Relaxed point defects in Ca10As2S7 (P21/c)

Each is one defect in a periodic cell, named by the atoms that it adds and removes. Nearby atoms may have rearranged, and its site needn't be the most stable one. Unless it was free, the lattice is the bulk crystal's, which may come from another functional.

One S vacancy (As16Ca80S55), relaxed in r2SCAN:
151
Lattice="4.6951 0 7.7917 18.7847 0 7.8041 0 34.0842 0" pbc="T T T"
As 1.953 8.569 2.717
Ca 2.347 18.745 2.834
Ca 2.353 32.384 2.835
Ca 3.521 5.107 3.171
Ca 3.522 11.919 3.207
S 3.525 21.301 3.207
S 3.513 29.794 3.17
S 4.683 14.492 3.529
Ca 4.659 23.789 3.544
Ca 4.695 27.327 3.526
S 4.686 2.561 3.558
Ca 5.874 -0.002 3.899
Ca 5.867 17.042 3.898
S 7.063 31.53 4.25
Ca 7.059 6.765 4.271
Ca 7.073 10.29 4.258
S 7.051 19.595 4.266
S 8.23 4.288 4.629
S 8.209 12.782 4.591
Ca 8.209 22.163 4.59
Ca 8.213 28.973 4.625
Ca 9.396 1.698 4.963
Ca 9.387 15.339 4.963
As 9.782 25.533 5.084
Ca 3.33 8.413 5.251
Ca 10.353 8.448 5.25
S 3.522 17.903 5.315
S 10.567 17.902 5.322
S 3.53 33.216 5.313
S 10.575 33.215 5.319
As 4.63 10.897 5.65
S 11.695 6.01 5.656
As 11.679 10.898 5.66
Ca 4.716 20.452 5.674
Ca 11.761 20.452 5.68
Ca 4.731 30.634 5.678
Ca 11.776 30.634 5.685
Ca 5.863 3.394 6.021
Ca 12.892 3.41 6.021
Ca 5.834 13.592 6.011
Ca 12.88 13.595 6.019
S 5.915 23.053 6.039
S 12.96 23.053 6.045
As 5.931 27.935 6.038
As 12.976 27.935 6.044
S 7.045 0.859 6.377
S 14.088 0.86 6.382
S 7.036 16.174 6.377
S 14.081 16.176 6.384
Ca 7.263 25.486 6.449
Ca 14.308 25.486 6.455
As 7.83 8.464 6.617
As 14.867 8.487 6.614
Ca 8.217 18.741 6.733
Ca 15.262 18.742 6.739
Ca 8.224 32.38 6.735
Ca 15.267 32.381 6.74
Ca 9.395 5.128 7.106
Ca 16.435 5.127 7.106
Ca 9.401 11.938 7.076
Ca 16.443 11.935 7.077
S 9.378 21.335 7.068
S 16.423 21.336 7.074
S 9.401 29.828 7.107
S 16.446 29.829 7.113
S 10.558 2.554 7.431
S 17.609 2.56 7.429
S 10.548 14.49 7.449
Ca 10.561 23.801 7.425
Ca 17.606 23.801 7.431
Ca 10.533 27.339 7.444
Ca 17.577 27.339 7.45
S 17.592 14.491 7.454
Ca 4.698 -0.001 7.792
Ca 11.743 0 7.798
Ca 11.737 17.043 7.798
Ca 18.782 17.043 7.804
S 5.881 19.598 8.141
S 12.926 19.598 8.148
Ca 12.946 6.748 8.153
Ca 5.918 6.759 8.167
Ca 5.864 10.283 8.158
Ca 12.916 10.286 8.17
S 5.882 31.533 8.16
S 12.927 31.533 8.166
S 7.038 4.256 8.486
S 14.086 4.26 8.487
S 7.052 12.75 8.519
S 14.097 12.753 8.527
Ca 7.032 22.15 8.516
Ca 14.077 22.15 8.522
Ca 7.041 28.961 8.484
Ca 14.086 28.961 8.49
Ca 8.221 1.701 8.859
Ca 15.263 1.704 8.86
Ca 8.211 15.343 8.856
Ca 15.257 15.344 8.862
As 8.607 25.602 8.976
As 15.652 25.603 8.983
Ca 16.226 8.594 9.133
Ca 9.171 8.597 9.158
S 9.393 17.913 9.211
S 16.438 17.914 9.218
S 9.399 33.226 9.216
S 16.443 33.228 9.22
As 17.56 6.14 9.545
As 10.502 6.141 9.568
S 10.517 11.031 9.553
S 17.558 11.033 9.554
Ca 10.595 20.493 9.577
Ca 17.64 20.493 9.583
Ca 10.592 30.674 9.574
Ca 17.637 30.675 9.58
Ca 11.71 3.449 9.913
Ca 18.754 3.447 9.915
Ca 11.714 13.632 9.917
Ca 18.758 13.633 9.92
As 11.797 23.195 9.937
As 18.842 23.195 9.943
S 11.79 28.076 9.939
S 18.834 28.077 9.945
S 12.912 0.87 10.277
S 19.957 0.868 10.282
S 12.907 16.184 10.274
S 19.952 16.184 10.28
Ca 13.134 25.642 10.348
Ca 20.178 25.642 10.354
As 13.706 8.55 10.512
Ca 14.087 18.745 10.633
Ca 14.093 32.385 10.632
Ca 15.274 5.112 10.969
Ca 15.267 11.921 11.004
S 15.265 21.301 11.005
S 15.253 29.795 10.968
S 16.423 2.555 11.345
S 16.423 14.492 11.328
Ca 16.399 23.789 11.342
Ca 16.435 27.327 11.324
Ca 17.613 0 11.697
Ca 17.607 17.043 11.696
S 18.802 31.53 12.047
Ca 18.799 6.759 12.068
Ca 18.82 10.298 12.054
S 18.791 19.596 12.064
S 19.974 4.285 12.425
S 19.948 12.789 12.388
Ca 19.949 22.163 12.388
Ca 19.953 28.974 12.422
Ca 21.133 1.698 12.761
Ca 21.127 15.341 12.76
As 21.522 25.533 12.882
